Relaxed surfaces of MgP2K4 (R-3m)

Miller indices refer to the conventional cell with roughly a = 5.8 Å, c = 26.9 Å. A slab's termination, or an adsorbate's site, needn't be the most stable one. Unless it was free, the lattice is the bulk crystal's, which may come from another functional.

A (10-11) slab (12 K, 3 Mg and 6 P atoms), relaxed in r2SCAN:
21
Lattice="5.7241 0 0 -2.8621 9.1699 0 0 0 29.2064" pbc="T T F"
K 2.862 1.919 7.715
K 0 5.653 8.819
P 0 2.399 9.222
Mg 0 0.008 9.509
P 2.862 6.898 10.22
K 2.862 3.715 10.808
K 0 7.877 11.683
K 0 2.233 12.585
K 2.862 6.474 13.634
P 2.862 3.22 14.129
Mg 2.862 0.893 14.603
P 0 7.737 15.077
K 0 4.483 15.573
K 2.862 8.724 16.621
K 2.862 3.079 17.524
K 0 7.242 18.398
P 0 4.058 18.986
Mg 0 1.779 19.697
P 2.862 8.557 19.984
K 2.862 5.304 20.387
K 0 9.037 21.491

A (0001) slab (8 K, 2 Mg and 4 P atoms), relaxed in r2SCAN:
14
Lattice="5.7241 0 0 -2.8621 4.9572 0 0 0 31.3388" pbc="T T F"
K 0 0 7.846
P 0 3.305 8.767
K 2.862 1.652 9.451
Mg 0 3.305 11.154
K 0 0 12.955
P 0 3.305 13.538
K 2.862 1.652 14.542
K 0 3.305 16.797
P 2.862 1.652 17.8
K 0 0 18.384
Mg 2.862 1.652 20.185
K 0 3.305 21.888
P 2.862 1.652 22.572
K 0 0 23.493

A (10-14) slab (16 K, 4 Mg and 8 P atoms), relaxed in r2SCAN:
28
Lattice="5.7241 0 0 0 11.1823 0 0 0 32.3324" pbc="T T F"
K 0 8.902 7.495
P 2.862 10.049 8.755
K 0 0.51 9.579
Mg 2.862 8.043 10.063
K 0 4.705 10.954
P 2.862 6.33 11.718
K 2.862 0.227 11.83
K 0 7.952 12.525
P 0 1.867 12.627
K 2.862 3.591 13.403
Mg 0 0.061 14.188
K 2.862 7.445 14.842
P 0 9.33 15.603
K 0 3.489 15.653
P 2.862 4.782 16.73
K 2.862 10.623 16.679
K 0 6.667 17.49
Mg 2.862 2.869 18.144
K 0 10.521 18.93
P 2.862 1.064 19.705
K 2.862 6.161 19.808
K 0 2.703 20.503
P 0 7.782 20.614
K 2.862 9.408 21.378
Mg 0 6.069 22.27
K 2.862 2.42 22.753
P 0 4.064 23.577
K 2.862 5.21 24.838

A (10-17) slab (16 K, 4 Mg and 8 P atoms), relaxed in r2SCAN with the first 12 atoms held:
28
Lattice="5.7241 0 0 -2.8621 14.668 0 0 0 29.5537" pbc="T T F"
P 2.862 5.385 12.082
K 0 7.055 12.629
Mg 0 10.759 13.253
K 0 14.463 13.877
P 0 1.464 14.423
K 2.862 3.381 14.652
K 2.862 7.378 14.902
P 0 9.294 15.131
K 2.862 10.964 15.677
Mg 0 0 16.301
K 0 3.704 16.925
P 2.862 5.374 17.471
K 0 6.987 7.448
P 2.862 8.365 8.365
K 0 10.305 8.681
Mg 2.862 6.695 10.088
K 2.862 10.275 11.008
P 0 12.206 11.376
K 2.862 13.87 11.674
K 0 3.603 11.874
K 0 7.156 17.679
K 0 11.557 17.88
P 2.862 13.221 18.178
K 2.862 0.484 18.545
Mg 2.862 4.064 19.466
K 0 0.454 20.873
P 2.862 2.394 21.188
K 0 3.771 22.105
